Relaxed structures from a DFT study of an adlayer of CH3C on Al-terminated Al3Ta(110)

They can include metastable forms and reference structures, such as a clean host or a free molecule. Learned potentials proposed many of the starting structures, and made any amorphous part.

A slab (Al66C24H36Ta18), relaxed in rev-vdW-DF2 with the first 48 atoms held:
144
Lattice="10.8783 0 0 -2.7196 12.8247 0 0 0 25" pbc="T T F"
Al 1.36 2.138 6
Al 4.079 2.138 6
Al 6.799 2.138 6
Al 9.518 2.138 6
Al -1.36 6.412 6
Al 1.36 6.412 6
Al 4.079 6.412 6
Al 6.799 6.412 6
Al -1.36 10.687 6
Al 1.36 10.687 6
Al 4.079 10.687 6
Al 6.799 10.687 6
Al 0 0 7.36
Ta 2.72 0 7.36
Al 5.439 0 7.36
Ta 8.159 0 7.36
Ta 0 4.275 7.36
Al 2.72 4.275 7.36
Ta 5.439 4.275 7.36
Al 8.159 4.275 7.36
Al 0 8.55 7.36
Ta 2.72 8.55 7.36
Al 5.439 8.55 7.36
Ta 8.159 8.55 7.36
Al 1.36 2.138 8.72
Al 4.079 2.138 8.72
Al 6.799 2.138 8.72
Al 9.518 2.138 8.72
Al -1.36 6.412 8.72
Al 1.36 6.412 8.72
Al 4.079 6.412 8.72
Al 6.799 6.412 8.72
Al -1.36 10.687 8.72
Al 1.36 10.687 8.72
Al 4.079 10.687 8.72
Al 6.799 10.687 8.72
Ta 0 0 10.079
Al 2.72 0 10.079
Ta 5.439 0 10.079
Al 8.159 0 10.079
Al 0 4.275 10.079
Ta 2.72 4.275 10.079
Al 5.439 4.275 10.079
Ta 8.159 4.275 10.079
Ta 0 8.55 10.079
Al 2.72 8.55 10.079
Ta 5.439 8.55 10.079
Al 8.159 8.55 10.079
Al 4.037 2.173 11.329
Al 1.335 2.16 11.369
Al -1.321 6.428 11.428
Al 6.758 6.405 11.365
Al -1.377 10.667 11.376
Al 1.339 10.687 11.39
Al 4.039 10.71 11.438
Al 6.807 10.665 11.445
Al 9.519 2.083 11.531
Al 6.761 2.139 11.567
Al 1.382 6.421 11.583
Al 4.004 6.395 11.553
Ta 2.586 0.04 12.732
Ta 2.661 8.644 12.706
Ta 0.112 4.244 12.781
Ta 5.358 4.296 12.803
Al -0.008 8.607 12.786
Al 5.375 8.744 12.837
Al 7.951 12.728 12.805
Al 8.331 4.253 12.871
Al 2.801 12.585 12.858
Ta 8.144 8.534 12.965
Al 4.524 1.859 13.789
Al 2.053 2.409 13.935
Al 6.938 6.303 13.915
Al -1.274 10.786 13.972
Al 2.558 4.994 14.081
Al 1.247 10.824 14.069
Ta 8.136 0.241 14.189
Al -1.036 6.415 14.157
Al 4.309 6.841 14.237
Al 10.293 2.028 14.251
Al 3.973 10.549 14.281
Al 6.823 10.648 14.264
C 1.098 0.7 14.387
Al 7 2.552 14.422
C 7.118 4.455 14.533
C 5.993 0.868 14.614
C 3.707 3.424 14.565
C 6.043 7.856 14.551
C 0.513 3.813 14.665
Al 1.563 7.653 14.95
C 8.366 9.665 14.873
C 2.405 9.64 15.076
C 5.404 11.464 15.436
C 8.741 1.592 15.486
C 2.926 6.337 15.521
C 1.024 0.148 15.828
C -0.128 7.021 15.755
C 5.45 0.332 15.957
C 4.246 3.538 16.003
C 7.442 4.935 15.989
C 5.815 8.329 15.978
H -1.075 12.07 16.003
H 2.766 12.058 16.023
H 4.391 0.611 16.133
H 4.774 8.659 16.134
H 8.154 12.719 16.146
H 5.123 2.884 16.188
C 0.672 3.852 16.16
H 4.59 4.557 16.221
H 8.515 4.813 16.209
H 7.217 6.002 16.201
H -1.03 8.981 16.242
H 6.445 9.178 16.265
C 8.769 9.241 16.256
H 1.435 4.592 16.438
H 1.403 0.893 16.553
H 0.947 2.892 16.63
H -0.268 4.184 16.624
H 8.263 8.325 16.609
C 2.363 9.468 16.617
H 6.872 4.372 16.748
H 6.006 7.535 16.724
H 6.021 0.714 16.819
H 3.502 3.261 16.771
C 8.716 2.002 16.94
H 3.151 8.821 17.033
H 1.398 9.07 16.994
H 8.617 10.024 17.025
C 5.465 11.361 16.95
H 9.05 3.028 17.145
C 3.072 6.203 17.051
H 2.468 10.449 17.114
C -0.39 6.847 17.223
H 6.511 11.348 17.308
H 7.709 1.903 17.386
H 4.065 6.536 17.402
H 4.983 10.46 17.359
H 4.978 12.228 17.422
H 9.38 1.335 17.519
H 2.947 5.186 17.454
H 9.455 6.539 17.466
H 0.27 6.059 17.633
H 2.343 6.824 17.599
H -0.173 7.745 17.832

A slab (Al66C26H39Ta18), relaxed in rev-vdW-DF2 with the first 48 atoms held:
149
Lattice="10.8783 0 0 -2.7196 12.8247 0 0 0 25" pbc="T T F"
Al 1.36 2.138 6
Al 4.079 2.138 6
Al 6.799 2.138 6
Al 9.518 2.138 6
Al -1.36 6.412 6
Al 1.36 6.412 6
Al 4.079 6.412 6
Al 6.799 6.412 6
Al -1.36 10.687 6
Al 1.36 10.687 6
Al 4.079 10.687 6
Al 6.799 10.687 6
Al 0 0 7.36
Ta 2.72 0 7.36
Al 5.439 0 7.36
Ta 8.159 0 7.36
Ta 0 4.275 7.36
Al 2.72 4.275 7.36
Ta 5.439 4.275 7.36
Al 8.159 4.275 7.36
Al 0 8.55 7.36
Ta 2.72 8.55 7.36
Al 5.439 8.55 7.36
Ta 8.159 8.55 7.36
Al 1.36 2.138 8.72
Al 4.079 2.138 8.72
Al 6.799 2.138 8.72
Al 9.518 2.138 8.72
Al -1.36 6.412 8.72
Al 1.36 6.412 8.72
Al 4.079 6.412 8.72
Al 6.799 6.412 8.72
Al -1.36 10.687 8.72
Al 1.36 10.687 8.72
Al 4.079 10.687 8.72
Al 6.799 10.687 8.72
Ta 0 0 10.079
Al 2.72 0 10.079
Ta 5.439 0 10.079
Al 8.159 0 10.079
Al 0 4.275 10.079
Ta 2.72 4.275 10.079
Al 5.439 4.275 10.079
Ta 8.159 4.275 10.079
Ta 0 8.55 10.079
Al 2.72 8.55 10.079
Ta 5.439 8.55 10.079
Al 8.159 8.55 10.079
Al 6.795 2.176 11.358
Al 9.482 6.373 11.425
Al 1.335 6.504 11.424
Al -1.387 10.631 11.433
Al 4.063 10.721 11.444
Al 1.345 2.13 11.453
Al 4.041 2.122 11.461
Al 9.488 2.201 11.485
Al 4.053 6.37 11.455
Al 6.73 6.494 11.484
Al 1.324 10.642 11.492
Al 6.751 10.682 11.495
Ta 8.157 0.066 12.632
Ta 0.002 12.813 12.665
Al 2.754 12.8 12.717
Al 0.016 0.056 12.767
Al 2.11 4.328 12.82
Al 7.971 4.386 12.855
Al -0.212 8.458 12.897
Al 4.857 8.656 12.909
Ta 4.953 4.272 13.242
Al 6.819 2.155 13.941
Al 6.645 6.351 14.138
Ta 7.593 8.991 14.085
Al -1.177 10.783 14.056
Al 9.34 6.473 14.215
Al 3.878 6.581 14.204
Al 1.76 1.909 14.267
Ta -0.411 3.792 14.278
Al 1.136 6.408 14.294
Al 4.347 1.78 14.4
C 3.181 3.453 14.36
Ta 2.433 9.092 14.534
C 0.379 9.625 14.539
Al 4.334 11.24 14.453
Al 9.364 1.42 14.582
C 8.38 3.23 14.573
C 5.617 9.624 14.599
Al 6.789 11.435 14.636
Al 1.294 11.549 14.584
C 3.036 0.453 15.036
C 5.223 5.291 15.023
C 7.932 7.378 15.306
C 5.554 12.751 15.281
C -0.226 5.433 15.422
C 8.294 10.352 15.421
C 0.147 2.289 15.476
C 2.525 7.295 15.496
C 2.805 10.768 15.652
C 2.877 3.856 15.812
H 7.891 4.89 15.93
H -0.282 8.044 15.943
C 8.026 3.8 15.957
H 2.981 4.932 15.979
H 5.458 7.904 16.021
C 5.356 9.002 15.991
C 0.144 9.059 15.954
H 1.854 3.601 16.121
C 2.523 0.054 16.435
H 6.56 0.742 16.449
H 7.098 3.369 16.358
H 4.337 9.221 16.355
H 3.55 3.351 16.528
C 5.341 5.191 16.539
H -0.52 9.697 16.548
H -1.281 12.718 16.454
C 7.621 0.452 16.578
H 1.071 9 16.558
H 8.802 3.603 16.714
C 8.044 7.321 16.819
H 6.034 9.407 16.76
H 0.256 11.952 16.844
H 5.344 4.142 16.876
C -0.125 5.519 16.935
H 6.267 5.639 16.921
C 8.232 10.683 16.918
H 8.128 1.333 17.005
C 0.115 1.983 16.969
C 2.627 7.155 17.01
H 4.53 5.693 17.078
H 2.758 0.834 17.18
H -0.117 0.934 17.219
H 8.203 6.308 17.218
H 8.891 7.927 17.172
C 2.784 11.015 17.158
H 7.596 11.557 17.159
H 0.769 4.986 17.297
H -0.067 6.546 17.325
H 7.144 7.715 17.319
H -0.987 5.044 17.43
H 2.558 6.12 17.375
H 3.578 7.568 17.386
H -1.667 10.902 17.372
H 2.598 12.065 17.434
H 4.931 12.504 17.361
H 1.075 2.216 17.46
H 10.232 2.598 17.481
H 1.829 7.708 17.537
H 7.81 9.838 17.484
H 3.733 10.725 17.643
H 1.993 10.419 17.651

A slab (Al66C26H39Ta18), relaxed in rev-vdW-DF2 with the first 48 atoms held:
149
Lattice="10.8783 0 0 -2.7196 12.8247 0 0 0 25" pbc="T T F"
Al 1.36 2.138 6
Al 4.079 2.138 6
Al 6.799 2.138 6
Al 9.518 2.138 6
Al -1.36 6.412 6
Al 1.36 6.412 6
Al 4.079 6.412 6
Al 6.799 6.412 6
Al -1.36 10.687 6
Al 1.36 10.687 6
Al 4.079 10.687 6
Al 6.799 10.687 6
Al 0 0 7.36
Ta 2.72 0 7.36
Al 5.439 0 7.36
Ta 8.159 0 7.36
Ta 0 4.275 7.36
Al 2.72 4.275 7.36
Ta 5.439 4.275 7.36
Al 8.159 4.275 7.36
Al 0 8.55 7.36
Ta 2.72 8.55 7.36
Al 5.439 8.55 7.36
Ta 8.159 8.55 7.36
Al 1.36 2.138 8.72
Al 4.079 2.138 8.72
Al 6.799 2.138 8.72
Al 9.518 2.138 8.72
Al -1.36 6.412 8.72
Al 1.36 6.412 8.72
Al 4.079 6.412 8.72
Al 6.799 6.412 8.72
Al -1.36 10.687 8.72
Al 1.36 10.687 8.72
Al 4.079 10.687 8.72
Al 6.799 10.687 8.72
Ta 0 0 10.079
Al 2.72 0 10.079
Ta 5.439 0 10.079
Al 8.159 0 10.079
Al 0 4.275 10.079
Ta 2.72 4.275 10.079
Al 5.439 4.275 10.079
Ta 8.159 4.275 10.079
Ta 0 8.55 10.079
Al 2.72 8.55 10.079
Ta 5.439 8.55 10.079
Al 8.159 8.55 10.079
Al 4.045 2.181 11.338
Al 1.343 2.146 11.403
Al -1.32 6.432 11.424
Al 6.76 6.407 11.354
Al -1.359 10.698 11.42
Al 1.342 10.694 11.377
Al 4.045 10.68 11.418
Al 6.824 10.685 11.434
Al 9.51 2.095 11.494
Al 1.392 6.424 11.54
Al 4.014 6.389 11.538
Al 6.762 2.148 11.559
Ta 0.102 4.296 12.762
Ta 5.33 4.292 12.797
Al -0.002 8.519 12.759
Ta 2.667 8.627 12.757
Al 5.405 8.752 12.789
Al 2.898 12.631 12.819
Al 7.928 12.786 12.824
Al 8.303 4.28 12.885
Ta 8.15 8.536 12.96
Ta -0.148 12.794 12.985
Al 4.458 1.84 13.812
Al 6.898 6.342 13.91
Al 1.959 2.387 14.026
Al 1.457 10.72 13.964
Al 2.567 4.926 14.069
Al -1.215 10.565 14.053
Ta 8.097 0.305 14.164
Al 10.155 2.192 14.169
Al -1.131 6.414 14.192
Al 4.282 6.778 14.228
Al 4.091 10.614 14.205
Al 6.853 10.706 14.218
C 0.801 0.847 14.425
Al 6.902 2.614 14.411
C 7.066 4.512 14.543
C 5.935 7.868 14.533
C 5.97 0.902 14.602
C 3.651 3.369 14.632
C 0.473 3.946 14.653
Al 1.513 7.458 14.887
C 2.654 9.411 14.858
C 8.272 9.576 14.883
C 0.128 11.762 14.88
C 8.611 1.756 15.404
C 5.46 11.53 15.413
C 2.916 6.255 15.518
C 0.436 0.282 15.806
C -0.182 6.992 15.77
C 5.7 8.384 15.933
H -2.167 12.018 15.896
H 2.775 12.061 15.948
C 5.605 0.335 15.973
C 7.308 5.008 16.011
H 4.681 8.789 16.038
H 10.263 0.469 16.055
C 4.218 3.484 16.054
C 0.601 3.895 16.146
H 5.101 2.836 16.223
H 6.949 6.037 16.222
H 6.375 9.194 16.219
H 4.555 4.505 16.268
H 8.382 5.013 16.256
H -1.163 8.908 16.305
C 8.63 9.135 16.273
H 4.659 0.74 16.361
C 2.373 9.334 16.373
C 0.152 11.853 16.401
H 1.402 4.567 16.48
H 1.027 0.738 16.615
H 0.805 2.89 16.558
H -0.329 4.255 16.61
H 8.14 8.193 16.578
H 1.298 9.221 16.628
H 6.375 0.547 16.73
H 5.809 7.597 16.703
H 2.793 0.066 16.76
C 8.562 2.199 16.85
H 3.488 3.199 16.834
H 6.794 4.379 16.755
H 1.087 11.462 16.819
H 2.899 8.495 16.852
H 2.708 10.242 16.904
H -0.649 11.282 16.896
C 5.567 11.396 16.921
H 8.941 3.21 17.045
C 3.048 6.118 17.049
H 8.415 9.886 17.059
H 6.607 11.215 17.245
H 7.541 2.163 17.273
C -0.381 6.877 17.254
H 4.963 10.574 17.336
H 4.037 6.456 17.409
H 5.237 12.319 17.424
H 9.176 1.514 17.464
H 2.926 5.102 17.457
H 2.31 6.732 17.593
H 9.454 6.668 17.552
H 0.226 6.048 17.665
H -0.062 7.771 17.825

A slab (Al66C26H39Ta18), relaxed in rev-vdW-DF2 with the first 48 atoms held:
149
Lattice="10.8783 0 0 -2.7196 12.8247 0 0 0 25" pbc="T T F"
Al 1.36 2.138 6
Al 4.079 2.138 6
Al 6.799 2.138 6
Al 9.518 2.138 6
Al -1.36 6.412 6
Al 1.36 6.412 6
Al 4.079 6.412 6
Al 6.799 6.412 6
Al -1.36 10.687 6
Al 1.36 10.687 6
Al 4.079 10.687 6
Al 6.799 10.687 6
Al 0 0 7.36
Ta 2.72 0 7.36
Al 5.439 0 7.36
Ta 8.159 0 7.36
Ta 0 4.275 7.36
Al 2.72 4.275 7.36
Ta 5.439 4.275 7.36
Al 8.159 4.275 7.36
Al 0 8.55 7.36
Ta 2.72 8.55 7.36
Al 5.439 8.55 7.36
Ta 8.159 8.55 7.36
Al 1.36 2.138 8.72
Al 4.079 2.138 8.72
Al 6.799 2.138 8.72
Al 9.518 2.138 8.72
Al -1.36 6.412 8.72
Al 1.36 6.412 8.72
Al 4.079 6.412 8.72
Al 6.799 6.412 8.72
Al -1.36 10.687 8.72
Al 1.36 10.687 8.72
Al 4.079 10.687 8.72
Al 6.799 10.687 8.72
Ta 0 0 10.079
Al 2.72 0 10.079
Ta 5.439 0 10.079
Al 8.159 0 10.079
Al 0 4.275 10.079
Ta 2.72 4.275 10.079
Al 5.439 4.275 10.079
Ta 8.159 4.275 10.079
Ta 0 8.55 10.079
Al 2.72 8.55 10.079
Ta 5.439 8.55 10.079
Al 8.159 8.55 10.079
Al 6.795 2.176 11.358
Al 9.482 6.373 11.425
Al 1.335 6.504 11.424
Al -1.388 10.63 11.433
Al 4.062 10.721 11.444
Al 1.345 2.13 11.453
Al 4.04 2.121 11.461
Al 9.487 2.2 11.485
Al 4.053 6.37 11.455
Al 6.73 6.494 11.484
Al 1.323 10.641 11.493
Al 6.75 10.683 11.495
Ta 8.155 0.066 12.631
Ta 0 12.812 12.666
Al 2.752 12.799 12.717
Al 0.014 0.056 12.767
Al 2.106 4.328 12.82
Al 7.969 4.386 12.855
Al -0.213 8.457 12.898
Al 4.853 8.656 12.909
Ta 4.95 4.272 13.244
Al 6.816 2.154 13.94
Al 6.643 6.351 14.137
Ta 7.59 8.99 14.084
Al -1.179 10.782 14.055
Al 9.338 6.473 14.215
Al 3.873 6.58 14.204
Al 1.758 1.909 14.267
Ta -0.413 3.792 14.279
Al 1.133 6.406 14.295
Al 4.344 1.779 14.4
C 3.179 3.453 14.361
Ta 2.43 9.091 14.536
C 0.376 9.624 14.541
Al 4.331 11.239 14.453
Al 9.362 1.419 14.582
C 8.378 3.229 14.573
C 5.614 9.624 14.598
Al 6.786 11.434 14.635
Al 1.292 11.548 14.585
C 3.032 0.453 15.035
C 5.22 5.29 15.023
C 7.929 7.377 15.306
C 5.551 12.751 15.279
C -0.23 5.432 15.424
C 8.291 10.352 15.419
C 0.144 2.288 15.476
C 2.521 7.294 15.498
C 2.802 10.768 15.652
C 2.874 3.855 15.813
H 7.893 4.888 15.933
H -0.277 8.039 15.943
C 8.023 3.798 15.957
H 2.982 4.929 15.983
H 5.453 7.903 16.018
C 5.353 9.001 15.99
C 0.14 9.057 15.956
H 1.851 3.602 16.122
C 2.519 0.049 16.432
H 6.554 0.742 16.441
H 7.092 3.368 16.356
H 4.335 9.222 16.355
H 3.546 3.346 16.529
C 5.34 5.192 16.54
H -0.534 9.689 16.546
H -1.285 12.719 16.452
C 7.615 0.454 16.573
H 1.064 9.007 16.563
H 8.797 3.594 16.715
C 8.04 7.319 16.819
H 6.032 9.403 16.759
H 0.248 11.942 16.836
H 5.335 4.144 16.879
C -0.129 5.516 16.937
H 6.269 5.633 16.919
C 8.227 10.684 16.916
H 8.12 1.337 16.998
C 0.114 1.981 16.969
C 2.624 7.155 17.012
H 4.533 5.702 17.078
H 2.76 0.823 17.181
H -0.115 0.932 17.218
H 8.201 6.307 17.218
H 8.886 7.928 17.172
C 2.784 11.016 17.158
H 7.584 11.552 17.156
H 0.766 4.985 17.299
H -0.074 6.543 17.328
H 7.138 7.712 17.317
H -0.991 5.038 17.431
H 2.56 6.12 17.377
H 3.573 7.572 17.388
H -1.674 10.911 17.37
H 2.597 12.066 17.434
H 4.925 12.509 17.358
H 1.075 2.215 17.458
H 10.231 2.594 17.483
H 1.823 7.704 17.538
H 7.812 9.836 17.483
H 3.735 10.727 17.642
H 1.994 10.42 17.653

A slab (Al66C26H39Ta18), relaxed in rev-vdW-DF2 with the first 48 atoms held:
149
Lattice="10.8783 0 0 -2.7196 12.8247 0 0 0 25" pbc="T T F"
Al 1.36 2.138 6
Al 4.079 2.138 6
Al 6.799 2.138 6
Al 9.518 2.138 6
Al -1.36 6.412 6
Al 1.36 6.412 6
Al 4.079 6.412 6
Al 6.799 6.412 6
Al -1.36 10.687 6
Al 1.36 10.687 6
Al 4.079 10.687 6
Al 6.799 10.687 6
Al 0 0 7.36
Ta 2.72 0 7.36
Al 5.439 0 7.36
Ta 8.159 0 7.36
Ta 0 4.275 7.36
Al 2.72 4.275 7.36
Ta 5.439 4.275 7.36
Al 8.159 4.275 7.36
Al 0 8.55 7.36
Ta 2.72 8.55 7.36
Al 5.439 8.55 7.36
Ta 8.159 8.55 7.36
Al 1.36 2.138 8.72
Al 4.079 2.138 8.72
Al 6.799 2.138 8.72
Al 9.518 2.138 8.72
Al -1.36 6.412 8.72
Al 1.36 6.412 8.72
Al 4.079 6.412 8.72
Al 6.799 6.412 8.72
Al -1.36 10.687 8.72
Al 1.36 10.687 8.72
Al 4.079 10.687 8.72
Al 6.799 10.687 8.72
Ta 0 0 10.079
Al 2.72 0 10.079
Ta 5.439 0 10.079
Al 8.159 0 10.079
Al 0 4.275 10.079
Ta 2.72 4.275 10.079
Al 5.439 4.275 10.079
Ta 8.159 4.275 10.079
Ta 0 8.55 10.079
Al 2.72 8.55 10.079
Ta 5.439 8.55 10.079
Al 8.159 8.55 10.079
Al 6.772 6.426 11.347
Al 9.507 2.112 11.449
Al 1.343 2.171 11.443
Al -1.338 6.43 11.412
Al -1.371 10.702 11.42
Al 1.326 10.689 11.376
Al 6.809 10.681 11.417
Al 6.762 2.124 11.523
Al 4.034 2.201 11.508
Al 1.394 6.385 11.522
Al 4.035 6.366 11.495
Al 4.021 10.71 11.45
Ta 5.49 4.303 12.709
Ta 0.04 4.308 12.785
Ta 2.638 8.581 12.775
Al 5.381 8.738 12.773
Al 2.715 12.717 12.844
Al 7.834 12.775 12.773
Al 8.287 4.274 12.904
Al -0.013 8.405 12.861
Ta 8.139 8.567 12.895
Ta -0.218 12.808 13.012
Al 6.864 6.402 13.909
Al -1.263 10.551 14.03
Al 1.407 10.68 13.95
Ta 7.989 0.279 14.115
Al 10.032 2.191 14.12
Al 4.338 1.919 14.191
Al 1.757 2.4 14.209
Al 9.514 6.396 14.225
Al 4.178 6.731 14.154
Al 4.03 10.604 14.212
Al 6.8 10.682 14.19
C 0.642 0.787 14.375
Al 6.811 2.597 14.369
C 6.964 4.544 14.521
C 5.79 7.845 14.536
C 5.907 0.841 14.64
Al 1.421 6.376 14.622
C 0.321 4.006 14.694
Al 3.663 4.331 14.75
C 2.637 9.291 14.752
C 8.217 9.546 14.847
C 0.085 11.709 14.885
C 8.508 1.751 15.343
C 5.416 11.514 15.379
C 3.197 2.655 15.57
C 3.117 5.973 15.602
C -0.185 6.719 15.699
C 0.321 0.211 15.763
H -2.323 11.94 15.83
C 5.603 8.383 15.924
C 5.574 0.232 16.006
H 2.781 11.954 15.97
H 10.172 0.443 16.07
C 6.833 4.832 16.051
H 4.581 8.786 16.061
C 0.335 3.878 16.187
H 1.036 9.139 16.205
C 2.138 9.071 16.158
C 8.571 9.08 16.235
H 6.286 9.204 16.163
H 6.157 5.682 16.256
H -1.218 8.935 16.331
H 4.615 0.596 16.392
C 0.075 11.738 16.41
H 0.98 0.619 16.539
H 7.8 5.069 16.526
H 2.387 8.055 16.492
H 8.119 8.099 16.476
H 0.362 2.836 16.55
H 6.39 3.984 16.611
H -0.562 4.351 16.608
H 1.217 4.384 16.61
H 5.751 7.614 16.703
H 6.336 0.464 16.764
C 8.448 2.203 16.786
H 0.977 11.275 16.832
H 0.043 12.761 16.801
H 2.546 9.778 16.903
H -0.771 11.199 16.864
C 5.526 11.397 16.89
H 8.706 3.256 16.951
H 8.269 9.782 17.036
C 3.044 2.48 17.079
C 3.29 6.046 17.128
H 7.452 2.05 17.24
C -0.289 6.894 17.182
H 6.533 11.084 17.214
H 4.817 10.669 17.319
H 9.16 1.61 17.39
H 2.27 1.76 17.392
H 5.328 12.364 17.377
H 3.986 2.145 17.55
H 3.967 5.259 17.511
H 3.731 6.997 17.474
H 2.78 3.425 17.581
H -1.319 6.996 17.566
H 0.291 7.745 17.582
H 2.344 5.929 17.684
H 0.145 6.012 17.692

A slab (Al66C28H42Ta18), relaxed in rev-vdW-DF2 with the first 48 atoms held:
154
Lattice="10.8783 0 0 -2.7196 12.8247 0 0 0 25" pbc="T T F"
Al 1.36 2.138 6
Al 4.079 2.138 6
Al 6.799 2.138 6
Al 9.518 2.138 6
Al -1.36 6.412 6
Al 1.36 6.412 6
Al 4.079 6.412 6
Al 6.799 6.412 6
Al -1.36 10.687 6
Al 1.36 10.687 6
Al 4.079 10.687 6
Al 6.799 10.687 6
Al 0 0 7.36
Ta 2.72 0 7.36
Al 5.439 0 7.36
Ta 8.159 0 7.36
Ta 0 4.275 7.36
Al 2.72 4.275 7.36
Ta 5.439 4.275 7.36
Al 8.159 4.275 7.36
Al 0 8.55 7.36
Ta 2.72 8.55 7.36
Al 5.439 8.55 7.36
Ta 8.159 8.55 7.36
Al 1.36 2.138 8.72
Al 4.079 2.138 8.72
Al 6.799 2.138 8.72
Al 9.518 2.138 8.72
Al -1.36 6.412 8.72
Al 1.36 6.412 8.72
Al 4.079 6.412 8.72
Al 6.799 6.412 8.72
Al -1.36 10.687 8.72
Al 1.36 10.687 8.72
Al 4.079 10.687 8.72
Al 6.799 10.687 8.72
Ta 0 0 10.079
Al 2.72 0 10.079
Ta 5.439 0 10.079
Al 8.159 0 10.079
Al 0 4.275 10.079
Ta 2.72 4.275 10.079
Al 5.439 4.275 10.079
Ta 8.159 4.275 10.079
Ta 0 8.55 10.079
Al 2.72 8.55 10.079
Ta 5.439 8.55 10.079
Al 8.159 8.55 10.079
Al 6.8 2.131 11.319
Al 4.022 6.397 11.441
Al 6.701 6.448 11.427
Al 9.501 6.417 11.423
Al 1.35 6.453 11.446
Al 6.79 10.657 11.373
Al 4.089 2.14 11.454
Al 1.353 2.166 11.483
Al 9.487 2.165 11.514
Al 4.042 10.646 11.503
Al -1.385 10.656 11.525
Al 1.353 10.686 11.463
Ta 5.508 12.719 12.711
Al 2.847 12.823 12.691
Ta 2.825 0.025 12.778
Al 0.023 0.07 12.8
Al 2.391 4.269 12.837
Al 5.363 8.678 12.804
Al 8.122 4.521 12.863
Al -0.262 8.533 12.89
Ta 5.206 4.236 13.112
Ta 2.496 8.532 13.058
Al 7.074 2.244 13.828
Al 4.157 6.59 14.019
Al 6.747 6.601 14.098
Ta 7.847 9.299 14.137
C 5.887 10.199 14.115
Al 1.828 2.054 14.222
Al 1.273 6.341 14.19
Al -0.807 10.849 14.243
Ta -0.267 3.873 14.262
Al 9.416 6.612 14.269
Al 1.898 11.172 14.43
Al 4.544 1.731 14.508
C 3.38 3.345 14.49
C 0.75 9.562 14.498
C 8.561 3.349 14.552
C 2.568 0.076 14.736
C 5.451 5.341 14.905
C 2.715 7.512 14.918
Al 9.403 1.502 14.952
Al 6.903 11.713 14.998
H 3.976 9.867 15.199
Al 4.383 12.796 15.214
C 7.998 7.601 15.306
C -0.134 5.55 15.402
C 5.072 9.818 15.37
C 0.32 2.477 15.542
C 8.498 10.528 15.562
H 5.279 8.77 15.655
C 2.991 4.034 15.813
H 3.213 5.106 15.837
C 8.132 3.852 15.947
C 0.356 8.951 15.856
H 1.913 3.965 15.996
H 8.072 4.947 15.993
H 0.736 7.94 16.006
H -0.735 8.88 15.963
C 2.591 12.129 16.129
C 2.366 0.07 16.217
C 5.173 0.714 16.156
H 7.149 3.45 16.238
C 8.77 0.149 16.29
H 5.293 10.418 16.28
C 5.47 5.277 16.425
C 2.938 7.709 16.409
H 1.299 0.052 16.454
H 2.79 0.963 16.706
H 8.836 3.544 16.741
H 3.481 3.582 16.691
H 4.01 7.685 16.672
H 0.718 9.55 16.712
H 0.111 12.019 16.706
H 5.36 4.25 16.795
H 6.406 5.656 16.844
C 7.98 7.501 16.823
H 2.575 8.682 16.764
C -0.033 5.702 16.911
H 4.677 5.867 16.907
C 0.434 2.316 17.049
H 2.457 6.942 17.039
C 8.581 10.63 17.081
H 8.089 6.476 17.21
H 0.928 5.309 17.287
H -0.116 6.74 17.266
H 7.042 7.904 17.25
H 8.805 8.074 17.273
H 3.209 10.384 17.306
H 0.266 1.296 17.411
H 5.255 2.529 17.374
H 1.424 2.629 17.424
H -0.825 5.133 17.427
C 2.793 11.389 17.443
C 5.31 1.438 17.481
H 7.729 10.107 17.546
H -1.379 10.169 17.482
H -2.325 11.655 17.475
H -0.31 2.945 17.568
C 8.842 0.121 17.816
H 6.256 1.212 18
H 1.82 11.267 17.959
H 3.446 11.924 18.15
H 9.865 0.093 18.224
H 4.502 1.128 18.171
H 5.613 12.063 18.242
H 8.367 1.01 18.27
